Relaxed surfaces of TiSc4N5 (I4/m)

Miller indices refer to the conventional cell with roughly a = 7.0 Å, c = 4.4 Å. A slab's termination, or an adsorbate's site, needn't be the most stable one. Unless it was free, the lattice is the bulk crystal's, which may come from another functional.

A (310) slab (25 N, 20 Sc and 5 Ti atoms), relaxed in r2SCAN:
50
Lattice="4.4382 0 0 2.2191 11.0796 0 0 0 23.9017" pbc="T T F"
N 4.438 0.119 7.521
N 4.438 4.294 7.524
N 2.219 6.648 7.482
Sc 4.438 6.653 7.543
Sc 2.219 0.04 7.569
N 2.219 2.215 7.585
Sc 2.219 4.388 7.563
Sc 2.219 8.867 7.564
N 4.438 8.874 7.609
Ti 4.438 2.216 7.726
N 4.438 2.213 9.675
Sc 2.219 6.652 9.723
N 4.438 6.696 9.688
N 2.219 8.868 9.698
Ti 4.438 8.87 9.725
N 4.438 11.024 9.722
Sc 2.219 2.218 9.779
N 2.219 4.429 9.766
Sc 4.438 4.456 9.761
Sc 2.219 11.05 9.765
N 2.219 6.586 11.934
Sc 4.438 6.644 11.924
Sc 2.219 8.862 11.937
N 4.438 8.862 11.882
N 0 0.002 12.02
Sc 2.219 0.001 11.965
Sc 4.438 2.22 11.978
N 2.219 2.278 11.968
Ti 2.219 4.432 11.951
N 4.438 4.432 11.951
N 2.219 4.434 14.136
Sc 4.438 4.407 14.14
Sc 2.219 6.646 14.123
Sc 4.438 8.893 14.137
Sc 2.219 2.212 14.178
N 4.438 2.168 14.213
N 4.438 6.651 14.227
N 2.219 8.919 14.179
Ti 2.219 11.073 14.177
N 4.438 11.075 14.203
Ti 4.438 6.647 16.176
Sc 2.219 4.476 16.338
N 2.219 6.649 16.317
Sc 2.219 8.824 16.333
N 2.219 11.07 16.293
Sc 4.438 11.076 16.337
N 2.219 2.216 16.419
Sc 4.438 2.211 16.359
N 4.438 4.569 16.377
N 4.438 8.744 16.38

A (001) slab (25 N, 20 Sc and 5 Ti atoms), relaxed in r2SCAN:
50
Lattice="7.0074 0 0 0 7.0074 0 0 0 23.7765" pbc="T T F"
N 4.988 0.672 7.464
Sc 2.77 1.393 7.492
N 0.672 2.02 7.464
Sc 5.614 2.77 7.492
N 3.504 3.504 7.541
Sc 1.393 4.237 7.492
N 6.335 4.988 7.464
Sc 4.237 5.614 7.492
N 2.02 6.335 7.464
Ti 0 0 7.668
N 0 0 9.643
N 2.82 1.457 9.64
N 5.551 2.82 9.64
Ti 3.504 3.504 9.643
N 1.457 4.187 9.64
N 4.187 5.551 9.64
Sc 4.894 0.706 9.692
Sc 0.706 2.113 9.692
Sc 6.302 4.894 9.692
Sc 2.113 6.302 9.692
Ti 0 0 11.888
N 4.956 0.682 11.888
Sc 2.806 1.414 11.888
N 0.682 2.051 11.888
Sc 5.593 2.806 11.888
N 3.504 3.504 11.888
Sc 1.414 4.201 11.888
N 6.325 4.956 11.888
Sc 4.201 5.593 11.888
N 2.051 6.325 11.888
N 0 0 14.133
Sc 4.894 0.706 14.084
N 2.82 1.457 14.137
Sc 0.706 2.113 14.084
N 5.551 2.82 14.137
Ti 3.504 3.504 14.133
N 1.457 4.187 14.137
Sc 6.302 4.894 14.084
N 4.187 5.551 14.137
Sc 2.113 6.302 14.084
Ti 0 0 16.109
N 3.504 3.504 16.235
N 4.988 0.672 16.312
Sc 2.77 1.393 16.284
N 0.672 2.02 16.312
Sc 5.614 2.77 16.284
Sc 1.393 4.237 16.284
N 6.335 4.988 16.312
Sc 4.237 5.614 16.284
N 2.02 6.335 16.312
